Relaxed structures from a DFT study of these cases:
- an O vacancy with added 2 F near the interface of amorphous Al2O3 on amorphous SiO2
- an O vacancy near the interface of amorphous Al2O3 on amorphous SiO2

They can include metastable forms and reference structures, such as a clean host or a free molecule. Learned potentials proposed many of the starting structures, and made any amorphous part.

A periodic cell (Al52F2O147Si35, charge +2), relaxed in r2SCAN:
236
Lattice="11 0 0 0 11 0 0 0 24.3453" pbc="T T T"
Al 2.412 8.384 0.006
Al 5.359 0.986 0.12
Al 2.51 2.904 0.114
O 2.871 6.322 0.134
Si 7.145 7.391 0.205
O 4.221 8.662 0.305
O 1.069 1.939 0.396
Si 8.936 5.141 0.408
O 4.064 2.135 0.5
Al 6.023 4.77 0.535
O 2.432 10.249 0.594
Al 0.948 0.188 0.745
Al 10.54 2.793 0.855
O 7.685 4.344 1.136
O 6.076 6.507 1.11
O 9.426 1.554 1.192
Al 9.846 7.763 1.205
O 8.086 8.285 1.23
O 9.605 6.031 1.637
O 1.822 7.938 1.634
Al 3.906 9.93 1.613
O 5.159 0.172 1.722
O 2.639 3.72 1.749
Al 2.378 6.261 1.862
O 5.458 4.069 2.035
Al 4.173 2.933 2.161
O 10.922 3.561 2.41
O 0.638 10.815 2.479
Al 8.519 1.249 2.597
O 10.488 8.517 2.595
Al 5.42 6.767 2.818
O 5.748 8.47 2.844
Al 1.264 9.134 2.834
Al 7.385 9.07 2.816
O 7.513 10.816 2.801
Al 7.137 4.098 2.963
Al 10.351 5.166 3.013
O 1.237 5.528 3.023
O 7.108 2.266 3.112
O 3.689 6.398 3.08
Al 1.528 3.632 3.191
O 3.072 9.787 3.158
Al 5.929 0.845 3.252
O 4.419 1.969 3.615
O 8.765 4.436 3.701
O 6.383 5.628 3.84
Al 0.35 0.782 3.919
O 1.648 1.945 3.879
O 9.652 1.344 3.971
O 8.316 8.319 4.086
Al 10.159 8.02 4.33
O 2.76 4 4.435
O 10.188 6.261 4.384
O 0.968 8.529 4.475
Al 2.954 5.727 4.643
O 5.523 10.745 4.614
Al 3.847 10.198 4.673
Al 3.159 2.267 4.969
Al 9.493 2.304 5.447
Al 9.149 5.18 5.412
O 10.921 3.317 5.491
O 0.276 10.851 5.472
O 2.996 0.472 5.592
O 4.383 5.649 5.638
O 3.516 8.74 5.641
Al 6.201 5.936 5.665
Al 7.904 8.161 5.852
Al 1.814 8.295 5.95
O 7.962 6.336 5.979
O 1.913 6.54 6.03
O 8.457 3.589 6.064
O 9.835 8.448 6.109
Al 6.462 10.96 6.147
O 6.072 7.687 6.228
O 7.92 9.984 6.156
O 6.562 1.627 6.371
Al 9.682 10.308 6.454
Al 1.619 0.074 6.612
O 9.531 1.139 6.749
O 3.531 2.897 6.697
O 6.093 4.51 6.83
O 10.257 5.459 6.864
Al 4.675 8.472 6.936
Al 7.093 3.09 7.017
Al 10.983 3.893 7.127
Al 4.346 4.511 7.086
O 5.472 10.032 7.216
O 1.643 9.423 7.403
O 1.277 1.382 7.726
O 1.586 4.234 7.738
Al 1.862 5.963 7.727
O 3.641 6.071 8.025
Al 9.812 6.686 8.046
Al 2.51 2.756 8.232
O 10.036 10.37 8.238
Al 10.505 1.192 8.346
O 10.142 2.995 8.433
O 8.595 7.944 8.563
O 3.954 8.775 8.575
O 0.555 6.807 8.662
O 7.337 3.099 8.806
O 4.34 3.83 8.94
O 8.718 5.562 8.982
Al 5.608 9.781 8.958
Al 2.347 9.242 9.115
Al 8.788 9.592 9.228
O 7.256 10.489 9.281
Al 8.914 3.845 9.376
Al 7.421 6.752 9.483
O 5.006 0.312 9.736
Al 5.952 3.703 9.725
O 6.046 5.489 9.708
Al 4.214 5.642 9.672
O 6.165 8.178 9.688
O 2.06 2.618 9.94
F 2.451 5.372 10.031
O 2.381 10.717 10.086
O 10.852 0.944 10.197
F 0.239 4.736 10.201
Al 6.646 0.752 10.513
Al 0.658 6.558 10.536
O 1.99 7.948 10.469
Al 1.571 1.194 10.87
O 8.289 1.276 10.853
O 9.314 9.892 10.874
O 9.01 3.814 11.07
O 10.236 7.413 11.059
Al 4.02 10.83 11.127
Si 9.615 0.434 11.201
O 6.002 2.736 11.215
Al 1.616 3.946 11.184
O 4.311 6.722 11.161
O 7.629 7.019 11.249
Al 5.87 7.762 11.42
O 4.132 9.115 11.511
Si 3.166 7.838 11.632
O 3.189 3.886 11.946
O 5.831 0.037 11.965
O 0.859 2.498 12.15
O 1.169 5.64 12.114
Si 9.034 7.216 12.109
O 2.968 0.779 12.208
Si 8.907 4.319 12.579
O 10.118 0.717 12.704
Si 6.265 3.153 12.833
O 9.38 5.824 12.857
O 7.352 4.307 12.957
O 2.546 7.543 13.081
O 6.077 8.166 13.064
O 8.719 8.331 13.234
Si 10.746 2.096 13.313
O 9.753 3.33 13.517
Si 3.458 3.833 13.515
Si 6.132 0.328 13.552
O 6.772 1.811 13.582
O 5.056 3.818 13.649
Si 1.715 6.2 13.558
Si 3.19 0.906 13.856
Si 7.296 8.653 13.978
O 4.658 0.347 14.223
O 2.97 2.455 14.239
O 2.702 5.093 14.22
O 7.147 10.271 14.195
O 0.54 6.584 14.584
O 2.103 10.994 14.611
O 0.216 1.743 14.8
O 7.278 7.919 15.398
Si 1.003 0.614 15.64
Si 10.93 6.596 16.091
O 0.048 10.47 16.206
O 9.735 5.52 16.347
O 10.304 8.046 16.447
O 1.768 1.298 16.862
Si 6.907 7.914 16.959
O 1.145 6.275 17.095
O 5.41 7.346 17.175
Si 10.636 9.37 17.31
O 7.05 9.47 17.482
O 1.679 3.765 17.634
O 8.194 1.194 17.681
Si 8.848 5.544 17.72
O 7.777 6.748 17.67
O 8.232 4.029 17.925
O 3.217 8.361 17.893
Si 1.841 2.255 18.136
Si 1.869 5.285 18.131
O 3.43 5.719 18.124
Si 4.227 7.132 18.226
O 9.423 9.935 18.2
Si 7.974 10.62 18.21
O 0.741 9.008 18.414
Si 8.032 2.562 18.61
O 3.275 2.047 18.863
O 9.803 6.045 18.933
Si 2.228 9.027 18.978
O 0.722 1.792 19.244
O 6.537 2.349 19.244
O 2.643 10.541 19.257
O 1.192 5.364 19.617
O 7.318 10.851 19.686
O 4.725 7.236 19.783
Si 3.326 0.826 19.929
O 9.055 2.504 19.893
Si 6.328 1.037 20.198
Si 10.744 5.795 20.222
O 4.834 0.473 20.253
O 2.363 8.132 20.324
Si 0.792 1.414 20.83
Si 3.694 7.509 21.011
O 9.869 4.743 21.079
O 2.375 1.238 21.204
O 10.963 0.102 21.27
Si 9.604 3.192 21.262
O 10.989 6.941 21.304
O 6.596 1.484 21.703
O 0.049 2.574 21.677
O 3.386 6.187 21.876
O 4.335 8.618 22
O 9.871 9.02 22.164
O 8.535 2.962 22.461
Si 10.092 10.571 22.543
Si 0.001 7.915 22.577
O 8.689 0.345 22.728
Si 7.708 1.618 22.852
O 1.506 8.408 22.898
O 2.494 4.047 23.207
Si 3.442 5.34 23.247
Si 5.091 9.128 23.301
O 5.192 10.701 23.349
O 6.503 8.337 23.453
O 4.966 4.871 23.564
O 8.05 6.21 23.861
O 10.485 7.375 24.015
O 10.84 10.561 23.96
O 6.87 1.791 24.219
O 10.054 4.16 24.223

A periodic cell (Al52F2O147Si35), relaxed in r2SCAN:
236
Lattice="11 0 0 0 11 0 0 0 24.3453" pbc="T T T"
Al 2.394 8.417 0.011
Al 5.365 0.983 0.127
Al 2.519 2.907 0.124
O 2.877 6.31 0.147
Si 7.153 7.39 0.207
O 4.209 8.66 0.298
O 1.075 1.948 0.397
Si 8.95 5.145 0.419
O 4.075 2.136 0.505
Al 6.035 4.768 0.551
O 2.435 10.262 0.606
Al 0.94 0.201 0.756
Al 10.543 2.801 0.871
O 7.696 4.345 1.142
O 6.086 6.509 1.113
O 9.443 1.555 1.2
Al 9.855 7.759 1.209
O 8.093 8.292 1.221
O 1.828 7.952 1.638
Al 3.915 9.921 1.626
O 5.163 0.168 1.725
O 2.653 3.722 1.749
O 9.601 6.033 1.657
Al 2.382 6.275 1.873
O 5.467 4.069 2.044
Al 4.182 2.937 2.172
O 10.94 3.574 2.414
O 0.638 10.828 2.49
Al 8.525 1.261 2.596
O 10.487 8.529 2.592
Al 5.432 6.773 2.825
O 5.742 8.485 2.813
Al 1.259 9.147 2.84
Al 7.387 9.078 2.809
O 7.517 10.823 2.796
Al 7.163 4.106 2.988
Al 10.331 5.157 3.044
O 1.264 5.538 3.044
O 7.101 2.264 3.109
O 3.701 6.415 3.081
Al 1.538 3.645 3.191
O 3.072 9.799 3.164
Al 5.934 0.846 3.256
O 4.42 1.962 3.619
O 8.777 4.389 3.725
O 6.386 5.642 3.839
Al 0.347 0.804 3.929
O 1.659 1.951 3.869
O 9.645 1.349 3.98
O 8.305 8.315 4.071
Al 10.159 8.008 4.325
O 2.78 4.001 4.428
O 10.198 6.264 4.394
O 0.972 8.532 4.469
Al 2.951 5.732 4.637
O 5.521 10.748 4.617
Al 3.841 10.212 4.681
Al 3.153 2.274 4.971
Al 9.48 2.328 5.45
Al 9.145 5.193 5.408
O 10.938 3.288 5.517
O 0.277 10.864 5.472
O 2.992 0.48 5.604
O 4.373 5.662 5.646
O 3.507 8.746 5.633
Al 6.195 5.938 5.661
Al 7.905 8.171 5.836
Al 1.805 8.297 5.945
O 7.957 6.347 5.985
O 1.903 6.545 6.026
O 8.46 3.608 6.109
O 9.827 8.477 6.083
O 7.907 9.993 6.146
O 6.065 7.695 6.21
Al 6.454 10.975 6.16
O 6.532 1.642 6.382
Al 9.67 10.328 6.441
Al 1.606 0.076 6.619
O 9.505 1.151 6.75
O 3.514 2.908 6.702
O 6.085 4.517 6.835
O 10.27 5.468 6.866
Al 4.666 8.47 6.923
Al 7.087 3.095 7.035
Al 10.951 3.887 7.14
Al 4.338 4.521 7.089
O 5.457 10.028 7.212
O 1.645 9.419 7.402
O 1.265 1.381 7.736
Al 1.83 5.954 7.711
O 1.558 4.228 7.755
O 3.604 6.062 8.034
Al 9.802 6.654 8.067
Al 2.491 2.759 8.23
O 10.046 10.368 8.219
Al 10.48 1.193 8.34
O 10.12 2.996 8.46
O 8.609 7.932 8.57
O 3.955 8.751 8.571
O 0.548 6.792 8.678
O 7.31 3.091 8.831
O 4.337 3.838 8.948
Al 5.625 9.742 8.949
O 8.69 5.544 8.965
Al 2.351 9.229 9.111
Al 8.817 9.58 9.228
O 7.275 10.464 9.225
Al 8.887 3.838 9.414
Al 7.427 6.746 9.489
O 5.027 0.28 9.725
O 6.031 5.503 9.707
Al 4.202 5.644 9.669
O 6.179 8.163 9.708
Al 5.941 3.715 9.759
O 2.07 2.609 9.945
F 2.453 5.357 10.069
O 2.381 10.715 10.069
O 10.833 0.952 10.19
F 0.246 4.71 10.218
Al 6.692 0.665 10.471
Al 0.651 6.536 10.546
O 1.985 7.938 10.476
Al 1.549 1.183 10.851
O 8.265 1.28 10.869
O 9.342 9.881 10.859
O 8.947 3.904 11.1
O 10.224 7.364 11.06
Al 4.021 10.832 11.111
Si 9.584 0.422 11.188
Al 1.625 3.932 11.195
O 4.306 6.721 11.17
O 5.959 2.845 11.285
O 7.63 6.968 11.268
Al 5.892 7.71 11.418
O 4.103 9.129 11.527
Si 3.163 7.84 11.639
O 5.835 0.051 11.951
O 3.183 3.873 11.982
O 0.858 2.481 12.146
O 1.158 5.625 12.135
Si 9.04 7.193 12.124
O 2.959 0.772 12.197
Si 8.894 4.35 12.618
O 10.104 0.711 12.694
Si 6.248 3.197 12.885
O 9.367 5.845 12.951
O 7.36 4.315 13.084
O 2.549 7.526 13.09
O 6.068 8.165 13.054
O 8.709 8.35 13.212
Si 10.731 2.087 13.296
Si 6.121 0.337 13.537
O 9.77 3.339 13.514
Si 3.447 3.828 13.546
O 6.723 1.828 13.618
Si 1.707 6.191 13.568
O 5.04 3.859 13.719
Si 3.18 0.89 13.841
Si 7.292 8.66 13.959
O 4.641 0.311 14.205
O 7.136 10.278 14.182
O 2.974 2.433 14.254
O 2.671 5.078 14.254
O 0.547 6.602 14.602
O 2.093 10.981 14.605
O 0.203 1.73 14.787
O 7.269 7.929 15.386
Si 0.993 0.61 15.628
Si 10.931 6.597 16.102
O 0.045 10.466 16.209
O 9.744 5.513 16.362
O 10.299 8.044 16.459
O 1.755 1.301 16.85
Si 6.906 7.912 16.949
O 1.144 6.279 17.11
O 5.41 7.339 17.174
Si 10.634 9.369 17.318
O 7.051 9.468 17.475
O 1.682 3.766 17.635
O 8.199 1.195 17.683
Si 8.854 5.549 17.733
O 7.779 6.747 17.656
O 8.241 4.031 17.942
O 3.224 8.371 17.893
Si 1.835 2.25 18.13
Si 1.863 5.284 18.146
O 3.423 5.724 18.139
Si 4.226 7.138 18.226
O 9.422 9.934 18.206
Si 7.972 10.62 18.207
O 0.744 9.008 18.415
Si 8.037 2.559 18.623
O 3.275 2.038 18.845
O 9.807 6.068 18.94
Si 2.231 9.023 18.981
O 0.724 1.784 19.239
O 6.538 2.35 19.244
O 2.641 10.537 19.268
O 1.177 5.343 19.627
O 7.308 10.848 19.678
O 4.729 7.237 19.783
Si 3.326 0.829 19.925
O 9.059 2.486 19.901
O 4.834 0.482 20.246
Si 6.332 1.042 20.204
Si 10.73 5.79 20.239
O 2.366 8.118 20.317
Si 0.791 1.419 20.835
Si 3.696 7.508 21.015
O 9.831 4.742 21.071
O 2.381 1.256 21.197
O 10.981 0.104 21.275
Si 9.6 3.188 21.271
O 0 6.921 21.326
O 6.604 1.461 21.71
O 0.062 2.597 21.662
O 3.407 6.186 21.886
O 4.346 8.627 21.987
O 9.884 9.012 22.165
O 8.546 2.946 22.474
Si 10.108 10.557 22.548
Si 0.008 7.912 22.593
O 8.701 0.33 22.724
Si 7.719 1.601 22.855
O 1.522 8.399 22.891
O 2.52 4.04 23.205
Si 3.457 5.341 23.263
Si 5.087 9.126 23.303
O 5.186 10.697 23.355
O 6.496 8.329 23.454
O 4.985 4.877 23.571
O 8.061 6.212 23.866
O 10.51 7.362 24.033
O 10.862 10.558 23.96
O 6.878 1.774 24.221
O 10.071 4.172 24.234

A periodic cell (Al52F2O147Si35), relaxed in r2SCAN:
236
Lattice="11 0 0 0 11 0 0 0 24.3453" pbc="T T T"
Al 2.567 2.914 0.131
Al 2.473 8.344 0.059
Al 5.367 0.936 0.16
O 2.94 6.232 0.181
Si 7.196 7.347 0.221
O 4.293 8.537 0.251
O 1.156 1.925 0.454
Si 8.986 5.091 0.47
O 4.097 2.124 0.551
Al 6.089 4.768 0.618
O 2.564 10.143 0.677
Al 1.113 0.144 0.766
Al 10.6 2.767 0.878
O 9.45 1.566 1.187
O 7.74 4.299 1.218
O 6.177 6.494 1.214
Al 9.915 7.703 1.229
O 8.165 8.288 1.181
O 5.206 0.118 1.741
O 2.678 3.796 1.744
O 9.627 5.991 1.71
O 1.938 7.841 1.684
Al 4.166 9.681 1.714
Al 2.488 6.162 1.923
O 5.495 4.057 2.095
Al 4.191 2.954 2.197
O 10.974 3.598 2.407
O 0.723 10.762 2.484
Al 8.522 1.275 2.569
O 10.622 8.46 2.578
O 5.726 8.57 2.627
Al 7.432 9.101 2.707
Al 1.387 9.088 2.836
O 7.538 10.829 2.783
Al 5.511 6.812 2.973
Al 7.159 4.093 3.069
Al 10.342 5.121 3.111
O 7.112 2.248 3.183
Al 1.552 3.63 3.213
O 1.343 5.522 3.189
O 3.779 6.391 3.174
O 3.172 9.676 3.179
Al 5.939 0.821 3.26
O 4.416 1.899 3.585
O 1.629 1.917 3.816
O 8.799 4.331 3.82
Al 0.342 0.736 3.891
O 9.667 1.342 3.929
O 6.428 5.595 3.943
O 8.427 8.331 3.919
Al 10.264 8.01 4.31
O 2.871 3.924 4.388
O 10.18 6.265 4.431
O 1.04 8.547 4.507
Al 2.899 5.675 4.677
Al 3.865 10.141 4.7
O 5.522 10.762 4.658
Al 3.113 2.14 4.875
O 6.138 7.805 5.345
Al 9.491 2.379 5.351
O 10.95 3.349 5.408
O 2.91 0.369 5.52
Al 9.147 5.215 5.466
O 0.224 10.84 5.458
Al 7.925 8.2 5.615
O 3.579 8.679 5.667
O 4.261 5.604 5.807
Al 6.156 5.977 5.822
Al 1.889 8.3 5.989
O 7.921 9.994 6.039
O 1.882 6.559 6.088
O 9.805 8.432 6.092
O 8.568 3.634 6.225
O 8.013 6.422 6.184
Al 6.45 10.93 6.205
Al 9.648 10.358 6.418
Al 1.558 0.085 6.607
O 6.566 1.56 6.587
O 3.433 2.667 6.56
O 6.114 4.318 6.585
Al 4.997 8.262 6.606
O 9.506 1.209 6.685
Al 4.397 4.136 6.83
O 10.404 5.497 6.917
Al 7.175 3.046 7.098
Al 10.938 3.808 7.081
O 5.504 9.832 7.195
O 1.651 9.449 7.398
O 1.571 4.212 7.603
O 5.489 6.941 7.628
O 1.199 1.406 7.704
Al 1.346 5.956 7.67
Al 9.58 6.826 7.849
Al 2.527 2.811 8.215
O 9.941 10.42 8.204
Al 10.429 1.236 8.319
O 10.08 3.047 8.455
O 4.216 3.732 8.593
F 2.951 6.281 8.604
O 0.269 7.048 8.643
O 8.425 8.046 8.576
O 3.87 8.71 8.835
O 7.216 3.301 8.881
O 8.608 5.639 8.878
Al 5.495 9.761 8.96
Al 2.222 9.264 9.136
Al 4.585 6.986 9.205
Al 8.671 9.681 9.216
O 7.124 10.551 9.207
Al 8.851 3.953 9.388
Al 7.333 6.799 9.424
O 4.855 0.321 9.626
Al 5.644 3.912 9.631
O 5.869 5.659 9.762
O 1.949 2.677 9.912
F 0.954 5.072 9.883
O 6.017 8.195 9.855
O 2.228 10.782 10.027
O 10.72 1.022 10.175
Al 6.516 0.862 10.373
Al 0.508 6.747 10.493
O 1.839 8.01 10.502
Al 1.441 1.244 10.806
O 8.15 1.443 10.779
O 9.174 9.998 10.846
O 5.725 2.748 11.024
O 9.534 4.147 10.97
Si 9.435 0.538 11.15
O 4.174 6.957 11.133
Al 3.883 10.919 11.05
Al 1.499 3.95 11.209
O 10.13 7.48 11.164
O 7.583 6.971 11.253
Al 5.873 7.541 11.541
Si 3.014 7.988 11.7
O 5.742 0.1 11.839
O 3.103 4.036 11.836
O 3.757 9.369 11.781
O 2.885 0.965 12.094
O 0.976 5.612 12.093
O 0.757 2.532 12.161
Si 8.934 7.251 12.178
O 7.363 4.24 12.385
Si 8.96 4.412 12.447
Si 6.178 3.201 12.572
O 9.94 0.799 12.668
O 9.191 5.895 13.02
O 2.336 7.553 13.085
O 5.964 8.136 13.125
O 8.588 8.427 13.226
Si 10.61 2.135 13.296
Si 6.023 0.405 13.416
O 6.64 1.905 13.427
Si 3.458 3.962 13.385
O 5.075 4.02 13.425
O 9.621 3.378 13.486
Si 1.571 6.181 13.521
Si 3.121 1.029 13.731
Si 7.182 8.731 13.987
O 4.563 0.418 14.11
O 3.017 2.583 14.141
O 7.004 10.351 14.122
O 2.661 5.155 14.153
O 2.018 0.132 14.483
O 0.434 6.508 14.606
O 0.082 1.778 14.789
O 7.233 8.037 15.429
Si 0.944 0.664 15.581
Si 10.879 6.582 16.123
O 0.069 10.463 16.167
O 9.681 5.526 16.421
O 10.296 8.055 16.458
O 1.733 1.334 16.797
Si 6.865 7.964 16.988
O 1.106 6.267 17.114
O 5.378 7.35 17.163
Si 10.633 9.393 17.298
O 6.992 9.512 17.537
O 1.648 3.756 17.643
O 8.151 1.242 17.71
O 7.753 6.809 17.695
Si 8.802 5.587 17.795
O 3.169 8.331 17.88
O 8.171 4.078 18.004
Si 1.819 2.236 18.112
Si 1.833 5.274 18.146
O 3.397 5.699 18.117
O 9.402 9.983 18.145
Si 4.193 7.117 18.209
Si 7.951 10.661 18.226
O 0.72 9.047 18.428
Si 8.004 2.595 18.671
O 3.263 2.016 18.817
O 9.764 6.088 19
Si 2.214 9.012 18.985
O 0.713 1.745 19.216
O 2.682 10.514 19.246
O 6.524 2.376 19.326
O 1.153 5.341 19.628
O 7.331 10.874 19.716
O 4.712 7.209 19.757
Si 3.33 0.818 19.912
O 9.06 2.511 19.918
O 4.835 0.504 20.277
Si 6.34 1.048 20.262
Si 10.721 5.789 20.272
O 2.371 8.117 20.331
Si 0.782 1.395 20.815
Si 3.716 7.505 21.012
O 9.842 4.739 21.124
O 2.371 1.234 21.174
O 10.963 0.083 21.253
Si 9.607 3.18 21.303
O 0.027 6.919 21.348
O 0.075 2.578 21.654
O 6.629 1.419 21.774
O 3.471 6.193 21.915
O 4.414 8.635 21.933
O 9.942 8.996 22.253
O 8.567 2.911 22.512
Si 0.062 7.878 22.639
Si 10.165 10.552 22.584
O 8.747 0.301 22.797
Si 7.749 1.564 22.918
O 1.58 8.341 22.944
O 2.621 4.001 23.175
Si 3.539 5.317 23.276
Si 5.146 9.071 23.278
O 6.549 8.252 23.433
O 5.249 10.64 23.387
O 5.072 4.881 23.609
O 8.09 6.143 23.908
O -0.001 10.607 23.945
O 10.56 7.284 24.06
O 6.892 1.73 24.276
O 10.111 4.142 24.253

A periodic cell (Al52F2O147Si35), relaxed in r2SCAN:
236
Lattice="11 0 0 0 11 0 0 0 24.3453" pbc="T T T"
Al 2.402 8.342 0.018
Al 5.383 0.963 0.13
Al 2.512 2.877 0.105
O 2.891 6.281 0.15
Si 7.159 7.364 0.235
O 4.211 8.637 0.296
O 1.07 1.918 0.41
Si 8.951 5.107 0.429
O 4.056 2.083 0.504
Al 6.037 4.739 0.56
O 2.411 10.229 0.575
Al 0.922 0.164 0.759
Al 10.535 2.766 0.886
O 6.08 6.481 1.127
O 7.699 4.312 1.157
Al 9.872 7.713 1.227
O 9.447 1.52 1.259
O 8.113 8.252 1.254
O 1.846 7.888 1.65
Al 3.887 9.939 1.565
O 5.196 0.117 1.717
O 2.648 3.719 1.719
O 9.614 5.991 1.662
Al 2.415 6.214 1.897
O 5.473 3.999 2.032
Al 4.166 2.902 2.162
O 10.937 3.576 2.404
O 0.629 10.744 2.491
O 10.524 8.438 2.622
Al 8.54 1.238 2.666
Al 5.442 6.749 2.846
Al 7.44 9.037 2.849
O 5.812 8.437 2.873
Al 1.275 9.074 2.853
O 7.54 10.786 2.854
Al 7.175 4.051 2.995
Al 10.317 5.127 3.068
O 1.287 5.51 3.093
O 3.72 6.369 3.126
O 3.086 9.748 3.107
O 7.097 2.217 3.161
Al 1.531 3.624 3.171
Al 5.942 0.781 3.276
O 4.394 1.863 3.568
O 8.781 4.357 3.748
O 1.602 1.904 3.797
O 6.39 5.572 3.804
Al 0.344 0.701 3.936
O 9.687 1.341 4.027
O 8.4 8.324 4.12
O 2.83 3.921 4.362
O 10.206 6.219 4.427
Al 10.206 7.955 4.38
O 0.966 8.536 4.524
Al 3.843 10.136 4.632
Al 2.919 5.661 4.679
O 5.515 10.726 4.69
Al 3.08 2.13 4.855
O 2.901 0.358 5.487
Al 9.641 2.322 5.507
Al 9.187 5.134 5.472
O 3.5 8.665 5.525
O 0.236 10.822 5.532
O 0.056 3.341 5.562
Al 6.233 5.805 5.593
O 4.35 5.518 5.725
Al 7.91 8.086 5.835
O 6.095 7.618 5.892
O 7.96 6.26 6.037
Al 1.832 8.273 5.991
O 8.547 3.525 6.122
O 1.943 6.524 6.072
O 9.842 8.343 6.233
O 7.893 9.899 6.239
Al 6.382 10.817 6.296
O 3.434 2.648 6.534
O 6.162 4.229 6.501
Al 9.655 10.307 6.527
Al 1.613 0.075 6.651
O 6.52 1.447 6.717
Al 4.678 8.162 6.699
O 9.514 1.152 6.804
Al 4.463 4.056 6.773
O 10.3 5.514 6.902
Al 7.213 2.953 7.069
Al 0.148 4.03 7.166
O 5.321 9.733 7.256
O 1.762 9.44 7.452
O 1.294 1.41 7.748
O 1.803 4.38 7.705
O 3.874 7.01 7.788
Al 2.15 6.134 7.869
Al 9.883 6.866 7.953
Al 2.619 2.833 8.246
O 10.053 10.392 8.285
Al 10.523 1.282 8.354
O 10.215 3.113 8.427
O 4.327 3.696 8.545
O 0.654 7.027 8.646
O 8.555 8.04 8.591
O 7.306 3.364 8.82
O 8.797 5.692 8.986
Al 5.471 9.809 9.013
Al 8.723 9.693 9.244
O 7.136 10.511 9.204
O 3.88 8.943 9.334
Al 2.179 9.329 9.277
Al 8.95 3.966 9.372
O 5.911 5.755 9.527
Al 7.488 6.808 9.482
Al 4.469 7.048 9.498
Al 5.749 3.968 9.572
F 2.882 5.95 9.599
O 4.907 0.426 9.673
O 6.077 8.155 9.751
O 2.03 2.748 9.938
F 0.595 4.951 10.033
O 2.211 10.871 10.114
O 10.769 1.088 10.198
Al 6.578 0.853 10.366
Al 0.675 6.734 10.548
O 8.194 1.466 10.675
O 1.888 8.118 10.713
Al 1.481 1.347 10.867
O 9.199 10.046 10.879
O 9.355 4.012 11.042
Si 9.469 0.599 11.139
O 5.828 2.96 11.059
O 10.217 7.497 11.072
Al 3.875 10.957 11.055
Al 1.573 4.017 11.23
O 7.659 7.073 11.281
O 4.329 7.14 11.357
Al 6.016 7.76 11.57
O 5.88 0.113 11.852
O 3.148 4.05 11.928
Si 3.086 8.136 11.899
O 2.975 1.083 12.118
O 1.15 5.72 12.11
O 3.736 9.553 12.054
O 0.783 2.606 12.173
Si 9.07 7.314 12.161
Si 8.956 4.45 12.518
Si 6.215 3.324 12.635
O 7.355 4.436 12.647
O 9.926 0.895 12.663
O 9.345 5.947 12.961
O 6.114 8.359 13.134
O 8.745 8.473 13.244
Si 10.637 2.201 13.31
O 2.454 7.609 13.273
Si 6.151 0.481 13.417
O 6.745 1.987 13.388
Si 3.474 3.964 13.481
O 9.678 3.455 13.566
O 5.082 4.017 13.553
Si 1.659 6.231 13.594
Si 3.217 1.056 13.756
Si 7.355 8.863 14.012
O 4.69 0.506 14.119
O 3.026 2.587 14.231
O 7.188 10.484 14.154
O 2.677 5.157 14.251
O 2.126 0.129 14.501
O 0.453 6.536 14.608
O 0.15 1.769 14.767
O 7.321 8.125 15.436
Si 1.017 0.664 15.56
Si 10.88 6.608 16.115
O 0.135 10.456 16.131
O 9.677 5.553 16.399
O 10.288 8.078 16.448
O 1.751 1.344 16.806
Si 6.886 8.014 16.979
O 1.103 6.295 17.113
O 5.393 7.407 17.148
Si 10.649 9.42 17.269
O 1.664 3.783 17.634
O 6.995 9.553 17.55
O 8.141 1.284 17.672
O 7.755 6.845 17.686
Si 8.798 5.618 17.771
O 3.181 8.377 17.877
O 8.155 4.116 17.978
Si 1.827 2.262 18.107
Si 1.845 5.303 18.132
O 3.407 5.743 18.097
O 9.422 10.046 18.097
Si 4.206 7.161 18.195
Si 7.965 10.709 18.205
O 0.712 9.052 18.417
Si 7.989 2.631 18.634
O 3.268 2.045 18.822
O 9.77 6.106 18.973
Si 2.205 9.036 18.976
O 0.718 1.776 19.214
O 6.506 2.408 19.286
O 2.641 10.545 19.252
O 1.163 5.366 19.615
O 7.361 10.932 19.704
O 4.708 7.239 19.755
Si 3.325 0.837 19.903
O 9.049 2.538 19.878
O 4.836 0.488 20.219
Si 6.324 1.079 20.219
Si 10.723 5.807 20.245
O 2.361 8.136 20.318
Si 0.785 1.415 20.811
Si 3.692 7.505 21.003
O 9.843 4.756 21.093
O 2.377 1.263 21.175
O 10.978 0.098 21.259
Si 9.596 3.201 21.263
O 0.008 6.932 21.33
O 0.052 2.589 21.641
O 6.559 1.478 21.738
O 3.411 6.181 21.882
O 4.373 8.602 21.981
O 9.881 9.01 22.164
O 8.533 2.95 22.457
Si 10.098 10.559 22.532
Si 0.006 7.913 22.6
O 8.69 0.339 22.693
Si 7.709 1.607 22.85
O 1.524 8.38 22.902
O 2.533 4.016 23.189
Si 3.468 5.319 23.253
Si 5.098 9.101 23.306
O 5.191 10.674 23.363
O 6.51 8.312 23.484
O 4.995 4.856 23.57
O 8.061 6.183 23.887
O 10.836 10.566 23.95
O 10.506 7.355 24.036
O 6.889 1.768 24.232
O 10.058 4.125 24.232
